Relaxed structures from a DFT study of these cases:
- solid Mo(C5H4tBu)2O; molecular crystal, 2 formula units per primitive cell
- gaseous Mo(C5H4tBu)2O; 2 formula units per primitive cell

They can include metastable forms, forms that only their symmetry keeps from distorting, and reference structures, such as a clean host or a free molecule. Many lattices were held, and may come from another functional.

The crystal (MoC18H26O), relaxed in rev-vdW-DF2 with the lattice free:
{"group": "C2/c", "cell": {"a": 15.187, "b": 6.273, "c": 17.427, "beta": 103.27}, "sites": [["C", "8f", 0.009, 0.4846, 0.6606], ["C", "8f", 0.0364, 0.1509, 0.8861], ["C", "8f", 0.0414, 0.2887, 0.6338], ["C", "8f", 0.0828, 0.4617, 0.8383], ["C", "8f", 0.1119, 0.253, 0.8664], ["C", "8f", 0.1263, 0.3694, 0.5323], ["C", "8f", 0.1318, 0.2582, 0.6122], ["C", "8f", 0.152, 0.0202, 0.6048], ["C", "8f", 0.2082, 0.3601, 0.6746], ["H", "8f", 0.0358, 0.013, 0.4063], ["H", "8f", 0.0488, 0.3744, 0.1819], ["H", "8f", 0.0708, 0.3039, 0.4862], ["H", "8f", 0.1002, 0.0577, 0.0585], ["H", "8f", 0.1141, 0.4581, 0.0362], ["H", "8f", 0.1233, 0.419, 0.3169], ["H", "8f", 0.1546, 0.0627, 0.1612], ["H", "8f", 0.1801, 0.1894, 0.8749], ["H", "8f", 0.1901, 0.3483, 0.5129], ["H", "8f", 0.196, 0.4684, 0.1814], ["H", "8f", 0.2139, 0.2831, 0.7323], ["H", "8f", 0.2176, 0.0002, 0.0888], ["H", "8f", 0.2266, 0.1558, 0.3426], ["Mo", "4e", 0, 0.1888, 0.75], ["O", "4e", 0, 0.0879, 0.25]]}

A free molecule (18 C, 26 H, 1 Mo and 1 O atoms), relaxed in rev-vdW-DF2:
46
pbc="F F F"
H -1.07 1.737 4.354
H -1.822 3.335 4.09
H -2.725 1.844 3.703
H 0.923 2.471 2.922
H 0.646 3.043 1.251
H 0.142 4.042 2.645
H -3.13 2.785 1.374
H -2.136 4.219 1.708
H -1.752 3.168 0.31
H 0.144 -1.425 -4.17
H -0.223 -3.145 -3.916
H -1.035 -1.899 -2.92
H 2.632 -1.801 -3.791
H 3.196 -2.705 -2.362
H 2.292 -3.548 -3.65
H 1.509 -3.578 -0.646
H -0.231 -3.232 -0.863
H 0.605 -4.382 -1.946
H -2.31 -2.024 0.607
H 0.166 -2.218 1.674
H 1.523 2.382 -1.344
H 2.467 1.019 0.791
H -3.059 0.56 0.754
H 0.907 0.199 2.541
H 0.556 0.579 -3.097
H 2.16 -1.595 0.33
O -1.566 0.713 -1.466
C -1.73 2.313 3.686
C 0.221 3.011 2.266
C -2.101 3.177 1.354
C -0.086 -2.18 -3.403
C 2.371 -2.605 -3.085
C 0.712 -3.436 -1.393
C -1.166 2.35 2.249
C 1.041 -2.293 -2.366
C -1.727 -1.205 1.021
C -0.432 -1.311 1.623
C 1.514 1.302 -1.221
C 2.049 0.574 -0.109
C -2.136 0.149 1.153
C -0.051 -0.04 2.083
C 1.057 0.342 -2.163
C 1.892 -0.798 -0.359
C -1.076 0.92 1.75
C 1.214 -0.983 -1.621
Mo -0.374 0.17 -0.35

A free molecule (18 C, 26 H, 1 Mo and 1 O atoms), relaxed in rev-vdW-DF2:
46
pbc="F F F"
H -1.836 3.776 2.326
H -2.637 3.212 0.837
H -3.337 2.814 2.43
H -2.618 0.726 0.227
H -1.826 -0.446 1.318
H -3.334 0.374 1.815
H -0.79 2.1 3.927
H -2.236 1.066 3.917
H -0.65 0.377 3.46
H -0.802 -0.692 -3.152
H -1.995 -1.91 -2.654
H -1.492 -0.636 -1.505
H 0.827 -2.563 -3.777
H 1.251 -3.817 -2.583
H -0.39 -3.774 -3.286
H 0.162 -3.821 -0.289
H -0.858 -2.455 0.227
H -1.468 -3.637 -0.971
H 2.972 2.701 0.819
H 1.624 2.514 -1.528
H 3.588 0.91 -1.666
H 4.135 -0.913 0.259
H 1.24 2.116 2.797
H -0.925 1.822 -0.98
H 1.244 0.291 -2.782
H 2.035 -2.619 0.368
O 0.782 -0.724 1.791
C -2.393 2.94 1.876
C -2.38 0.502 1.279
C -1.287 1.271 3.397
C -1.142 -1.307 -2.304
C 0.445 -3.15 -2.927
C -0.579 -3.082 -0.633
C -1.568 1.634 1.931
C -0.027 -2.226 -1.783
C 1.932 2.412 0.69
C 1.21 2.357 -0.536
C 2.971 0.05 -1.412
C 3.229 -0.865 -0.339
C 0.988 2.171 1.741
C -0.125 1.933 -0.251
C 1.736 -0.275 -1.993
C 2.145 -1.801 -0.337
C -0.275 1.892 1.181
C 1.17 -1.417 -1.321
Mo 1.284 0.166 0.399
